Relaxed structures: I23 Bi12SiO20(110) on P42/nmc ZrO2(100)

1 cell of Bi12SiO20(110) on 4 of ZrO2(100), with [1-1-1] along [021]; the film is strained by +3.3% and +1.0% in the plane and −1.2% along its normal. The learned potential PET-MAD placed the film on the substrate, for up to three pairs of terminations. DFT then relaxed up to 6 Å on each side of the interface, with the rest of the substrate held and the rest of the film rigid, and the same atoms of each slab alone.

The interface (36 Bi, 148 O, 3 Si and 44 Zr atoms), relaxed in r2SCAN+rVV10:
231
Lattice="7.1917 5.2012 0 -7.1917 5.2012 0 0 0 53.76" pbc="T T F"
O -5.395 6.178 6.749
O -1.799 6.178 6.749
O 1.797 6.178 6.749
O 5.393 6.178 6.749
O -1.799 3.429 6.804
O 1.797 3.429 6.804
O -1.799 8.63 6.804
O 1.797 8.63 6.804
Zr 0 2.107 7.088
Zr -3.596 7.309 7.088
Zr 0 7.309 7.088
Zr 3.595 7.309 7.088
Zr -5.393 4.759 8.354
Zr -1.797 4.759 8.354
Zr 1.799 4.759 8.354
Zr 5.394 4.759 8.354
O 0.001 0.749 8.608
O -3.597 3.389 8.641
O -0.001 3.389 8.641
O 3.594 3.389 8.641
O -3.594 5.951 8.608
O 0.001 5.95 8.608
O 3.597 5.95 8.608
O -0.001 8.59 8.641
O -5.396 4.185 10.418
O -1.8 4.185 10.418
O 1.795 4.185 10.418
O 5.391 4.185 10.418
O -1.797 1.598 10.572
O 1.799 1.598 10.572
Zr 0.003 2.546 10.575
O -1.797 6.799 10.572
O 1.799 6.799 10.572
Zr -3.593 7.747 10.575
Zr 0.003 7.747 10.575
Zr 3.598 7.747 10.575
O 0 1.041 12.26
O -3.596 3.642 12.26
O 0 3.642 12.26
O 3.596 3.642 12.26
Zr -5.394 5.201 12.26
Zr -1.798 5.201 12.26
Zr 1.798 5.201 12.26
Zr 5.394 5.201 12.26
O -3.596 6.242 12.26
O 0 6.242 12.26
O 3.596 6.242 12.26
O 0 8.843 12.26
O -1.798 1.56 14.058
O 1.798 1.56 14.058
Zr -3.596 2.601 14.058
Zr 0 2.601 14.058
Zr 3.596 2.601 14.058
O -5.394 4.16 14.058
O -1.798 4.16 14.058
O 1.798 4.16 14.058
O 5.394 4.16 14.058
O -1.798 6.761 14.058
O 1.798 6.761 14.058
Zr 0 7.802 14.058
O 0 1.041 15.855
O -3.596 3.642 15.855
O 0 3.642 15.855
O 3.596 3.642 15.855
Zr -5.394 5.201 15.855
Zr -1.798 5.201 15.855
Zr 1.798 5.201 15.855
Zr 5.394 5.201 15.855
O -3.596 6.242 15.855
O 0 6.242 15.855
O 3.596 6.242 15.855
O 0 8.843 15.855
O -1.798 1.56 17.653
O 1.798 1.56 17.653
Zr -3.596 2.601 17.653
Zr 0 2.601 17.653
Zr 3.596 2.601 17.653
O -5.394 4.16 17.653
O -1.798 4.16 17.653
O 1.798 4.16 17.653
O 5.394 4.16 17.653
O -1.798 6.761 17.653
O 1.798 6.761 17.653
Zr 0 7.802 17.653
O 0 1.041 19.451
O -3.596 3.642 19.451
O 0 3.642 19.451
O 3.596 3.642 19.451
Zr -5.394 5.201 19.451
Zr -1.798 5.201 19.451
Zr 1.798 5.201 19.451
Zr 5.394 5.201 19.451
O -3.596 6.242 19.451
O 0 6.242 19.451
O 3.596 6.242 19.451
O 0 8.843 19.451
O -1.802 6.802 21.107
O -1.791 1.6 21.195
Zr 0.006 2.631 21.239
O -5.387 4.176 21.246
O 5.376 4.174 21.236
O 1.804 6.761 21.244
Zr -3.593 7.737 21.161
Zr -0.003 7.758 21.192
Zr 3.59 7.769 21.199
O 1.772 1.561 21.287
O -1.673 4.191 21.326
O 1.712 4.188 21.259
O 3.555 3.574 22.936
O -3.593 3.642 22.998
O -3.524 6.144 23.024
O -0.059 6.184 23.033
O 3.609 6.219 23.03
O -0.015 8.817 22.984
O -0.119 0.962 23.111
Zr 5.351 5.008 23.112
Zr -5.423 5.097 23.151
Zr 1.842 5.076 23.191
O 0.156 3.599 23.275
Zr -1.772 4.975 23.295
Zr -3.573 7.56 24.61
O 1.768 1.501 24.704
O 1.73 6.524 24.746
Zr -0.006 7.624 24.671
Zr 3.426 7.706 24.665
Zr -0.203 2.256 24.795
O -1.796 8.98 24.784
O 1.758 9.076 24.796
O -1.872 3.709 24.944
O -1.797 6.416 24.935
O 5.219 6.396 24.991
O 2.557 4.158 25.08
Bi 4.044 4.861 26.502
O -0.036 7.433 26.835
O 3.235 7.541 26.811
O 0.103 2.378 26.854
O -3.306 7.825 26.852
Bi -2.002 6.28 27.463
Bi -1.991 3.03 27.795
O 2.225 4.996 27.763
Bi 1.614 6.994 28.115
Bi 1.556 2.925 28.322
O -4.009 5.732 28.478
O 5.11 6.319 28.571
Bi 6.866 4.968 28.767
O -0.119 4.241 28.916
O -1.361 6.801 29.579
O 0.396 1.466 29.719
O -2.937 3.69 29.825
Si -4.166 4.809 29.8
O 1.599 9.193 29.794
O 5.862 4.462 30.532
Bi -0.585 4.909 30.811
Bi -2.745 7.992 30.796
Bi 4.142 6.559 31.04
O -4.073 5.72 31.166
O 1.155 6.123 31.249
O 1.195 3.355 31.575
Bi 0.625 1.344 31.872
Bi 0.829 8.047 32.043
O -1.452 2.099 32.208
O 3.858 4.843 32.418
O -1.639 7.292 32.401
O 3.007 7.844 32.495
Bi -3.201 4.52 33.157
Bi 2.013 4.526 33.312
O 3.004 2.641 33.981
O -5.033 4.859 34.06
O 0.479 7.287 34.077
O 0.265 2.099 34.271
Bi -2.027 8.05 34.444
Bi -1.798 1.348 34.603
O -2.48 3.307 34.933
O -2.295 6.09 35.124
Bi 1.852 1.397 35.423
O 3.008 5.629 35.411
Bi -0.557 4.866 35.719
Bi 1.594 8.007 35.669
O 0.229 9.728 35.921
O 1.663 3.701 36.72
O 0.164 6.719 36.747
O -1.346 1.516 36.77
O 4.333 3.687 36.785
Si 3 4.667 36.756
O -1.411 4.532 37.592
Bi 6.575 4.87 37.792
Bi -2.768 2.825 37.854
O 2.974 5.614 38.111
Bi -3.034 6.597 38.095
O 1.123 0.88 38.4
O 1.305 8.504 38.583
Bi 0.625 6.545 38.91
Bi 0.829 2.846 39.081
O -1.452 7.3 39.246
O -1.639 2.091 39.439
O 3.007 2.642 39.533
O -3.334 4.843 39.456
Bi 3.99 4.52 40.195
Bi -5.179 4.526 40.35
O 3.004 7.842 41.019
O 0.479 2.086 41.114
O 2.159 4.859 41.098
O 0.265 7.3 41.309
Bi -2.027 2.849 41.482
Bi -1.798 6.55 41.641
O -2.412 8.544 41.941
O 4.883 6.095 42.187
O -4.271 5.544 42.365
Bi 1.864 6.567 42.447
Bi 1.589 2.83 42.728
Bi 6.602 4.87 42.708
O 0.144 4.436 42.988
O 0.215 1.513 43.833
Si -4.221 4.748 43.801
O -1.376 6.681 43.764
O -2.826 3.867 43.869
O 1.71 8.829 43.851
O 5.979 4.475 44.635
Bi -0.828 4.87 44.82
O -4.36 5.793 45.028
Bi -2.569 8.054 45.184
O 1.076 6.107 45.288
Bi 4.348 6.732 45.286
O 1.443 3.404 45.703
Bi 0.743 1.446 45.913
Bi 0.92 8.188 45.928
O -1.233 2.25 46.299
O 3.934 4.829 46.365
O -1.091 7.41 46.472
O 2.805 7.297 46.758
Bi 1.998 5.118 47.002

The strained slab of I23 Bi12SiO20(110) alone (36 Bi, 60 O and 3 Si atoms), relaxed in r2SCAN+rVV10:
99
Lattice="7.1917 5.2012 0 -7.1917 5.2012 0 0 0 33.6" pbc="T T F"
Bi 4.002 5.143 6.582
O 3.19 7.308 6.799
O -0.093 2.191 7.112
O 2.071 4.837 7.205
O 0.063 7.508 7.284
Bi -2.101 3.003 7.644
Bi -1.912 6.675 7.65
O 4.574 3.424 7.88
O 4.918 6.135 8.296
Bi 1.67 6.776 8.285
Bi 1.378 2.868 8.386
O -3.99 5.801 8.516
Bi -0.356 10.088 8.719
O 0.003 4.469 8.92
O 1.651 9.069 9.64
O -2.882 3.64 9.707
Si -4.151 4.754 9.741
O -1.385 6.725 9.725
O 0.197 1.484 9.792
O 5.875 4.446 10.559
Bi -0.6 4.885 10.846
Bi -2.762 8.052 10.83
Bi 4.149 6.566 11.106
O -4.125 5.543 11.179
O 1.127 6.098 11.369
O 1.225 3.344 11.602
Bi 0.623 1.347 11.904
Bi 0.827 8.05 12.075
O -1.454 2.102 12.24
O 3.856 4.846 12.45
O -1.641 7.295 12.434
O 3.005 7.846 12.528
Bi -3.203 4.523 13.19
Bi 2.011 4.529 13.344
O 3.002 2.643 14.014
O -5.035 4.862 14.092
O 0.477 7.29 14.109
O 0.263 2.102 14.304
Bi -2.029 8.053 14.476
Bi -1.8 1.351 14.636
O -2.482 3.31 14.965
O -2.297 6.093 15.156
O 3.006 5.632 15.444
Bi 1.85 1.4 15.455
Bi 1.592 8.01 15.701
Bi -0.559 4.869 15.751
O 0.227 9.731 15.953
O -1.348 1.519 16.802
O 1.661 3.704 16.753
O 4.331 3.69 16.818
Si 2.998 4.67 16.788
O 0.162 6.722 16.78
O -1.413 4.535 17.625
Bi 6.573 4.873 17.825
Bi -2.77 2.828 17.886
O 2.971 5.617 18.143
Bi -3.036 6.6 18.128
O 1.121 0.883 18.432
O 1.303 8.507 18.615
Bi 0.623 6.548 18.942
Bi 0.827 2.849 19.113
O -1.454 7.303 19.278
O -1.641 2.094 19.471
O -3.336 4.846 19.488
O 3.005 2.645 19.566
Bi 3.988 4.523 20.227
Bi -5.181 4.529 20.382
O 0.477 2.089 21.147
O 2.157 4.862 21.13
O 3.002 7.845 21.052
O 0.263 7.303 21.342
Bi -2.029 2.852 21.514
Bi -1.8 6.552 21.674
O -2.414 8.547 21.973
O 4.881 6.098 22.219
O -4.273 5.547 22.397
Bi 1.862 6.57 22.479
Bi 6.6 4.873 22.74
Bi 1.587 2.833 22.761
O 0.142 4.439 23.02
Si -4.223 4.751 23.834
O -1.378 6.684 23.797
O 0.213 1.516 23.866
O -2.828 3.87 23.902
O 1.708 8.832 23.883
O 5.976 4.478 24.667
Bi -0.83 4.873 24.852
O -4.362 5.796 25.06
Bi -2.571 8.057 25.216
O 1.074 6.11 25.321
Bi 4.346 6.734 25.318
O 1.441 3.407 25.735
Bi 0.741 1.449 25.945
Bi 0.918 8.191 25.961
O -1.235 2.253 26.331
O 3.932 4.832 26.397
O -1.093 7.413 26.504
O 2.804 7.3 26.791
Bi 1.996 5.121 27.034
